Relaxed crystal structures

IrSeI (F-43m), relaxed in HSE06+D3:
{"group": "F-43m", "cell": {"a": 10.688}, "sites": [["Ir", "16e", 0.1192, 0.1192, 0.1192], ["Se", "16e", 0.892, 0.892, 0.892], ["I", "16e", 0.3718, 0.3718, 0.3718]]}

MoSI (F-43m), relaxed in HSE06+D3:
{"group": "F-43m", "cell": {"a": 10.155}, "sites": [["Mo", "16e", 0.0953, 0.0953, 0.0953], ["S", "16e", 0.8705, 0.8705, 0.8705], ["I", "16e", 0.3747, 0.3747, 0.3747]]}

MoSCl (F-43m), relaxed in HSE06+D3:
{"group": "F-43m", "cell": {"a": 9.538}, "sites": [["Mo", "16e", 0.1014, 0.1014, 0.1014], ["S", "16e", 0.8642, 0.8642, 0.8642], ["Cl", "16e", 0.3699, 0.3699, 0.3699]]}

WSI (F-43m), relaxed in HSE06+D3:
{"group": "F-43m", "cell": {"a": 10.151}, "sites": [["W", "16e", 0.0953, 0.0953, 0.0953], ["S", "16e", 0.8689, 0.8689, 0.8689], ["I", "16e", 0.3745, 0.3745, 0.3745]]}

NbIBr (F-43m), relaxed in r2SCAN:
{"group": "F-43m", "cell": {"a": 10.887}, "sites": [["Nb", "16e", 0.0947, 0.0947, 0.0947], ["Br", "16e", 0.8632, 0.8632, 0.8632], ["I", "16e", 0.3732, 0.3732, 0.3732]]}

NbI2 (F-43m), relaxed in r2SCAN:
{"group": "F-43m", "cell": {"a": 11.31}, "sites": [["Nb", "16e", 0.0957, 0.0957, 0.0957], ["I", "16e", 0.8621, 0.8621, 0.8621], ["I", "16e", 0.3698, 0.3698, 0.3698]]}

NbICl (F-43m), relaxed in HSE06+D3:
{"group": "F-43m", "cell": {"a": 10.387}, "sites": [["Nb", "16e", 0.0956, 0.0956, 0.0956], ["Cl", "16e", 0.8652, 0.8652, 0.8652], ["I", "16e", 0.3761, 0.3761, 0.3761]]}

TaICl (F-43m), relaxed in HSE06+D3:
{"group": "F-43m", "cell": {"a": 10.347}, "sites": [["Ta", "16e", 0.0955, 0.0955, 0.0955], ["Cl", "16e", 0.8633, 0.8633, 0.8633], ["I", "16e", 0.3761, 0.3761, 0.3761]]}

NbICl (F-43m), relaxed in r2SCAN:
{"group": "F-43m", "cell": {"a": 10.683}, "sites": [["Nb", "16e", 0.0944, 0.0944, 0.0944], ["Cl", "16e", 0.8677, 0.8677, 0.8677], ["I", "16e", 0.3747, 0.3747, 0.3747]]}

NbBrCl (F-43m), relaxed in HSE06+D3:
{"group": "F-43m", "cell": {"a": 9.981}, "sites": [["Nb", "16e", 0.0994, 0.0994, 0.0994], ["Cl", "16e", 0.8618, 0.8618, 0.8618], ["Br", "16e", 0.3751, 0.3751, 0.3751]]}

NbBrCl (F-43m), relaxed in r2SCAN:
{"group": "F-43m", "cell": {"a": 10.211}, "sites": [["Nb", "16e", 0.0985, 0.0985, 0.0985], ["Cl", "16e", 0.8632, 0.8632, 0.8632], ["Br", "16e", 0.3736, 0.3736, 0.3736]]}

NbBrCl (P-1), relaxed in HSE06+D3:
{"group": "P-1", "cell": {"a": 6.635, "b": 6.913, "c": 6.299, "alpha": 87.78, "beta": 88.9, "gamma": 60.71}, "sites": [["Nb", "2i", 0.1961, 0.8002, 0.0047], ["Nb", "2i", 0.2561, 0.1875, -0.0099], ["Cl", "2i", 0.9097, 0.9297, 0.2892], ["Cl", "2i", 0.4169, 0.8946, 0.2645], ["Br", "2i", 0.9161, 0.4221, 0.2526], ["Br", "2i", 0.4139, 0.4035, 0.2313]]}

NbBrCl (R-3), relaxed in HSE06+D3:
{"group": "R-3", "cell": {"a": 12.655, "c": 8.749}, "sites": [["Nb", "18f", 0.1414, 0.0414, 0.139], ["Br", "18f", 0.3184, 0.2347, -0.0019], ["Cl", "18f", 0.125, 0.1765, 0.3234]]}
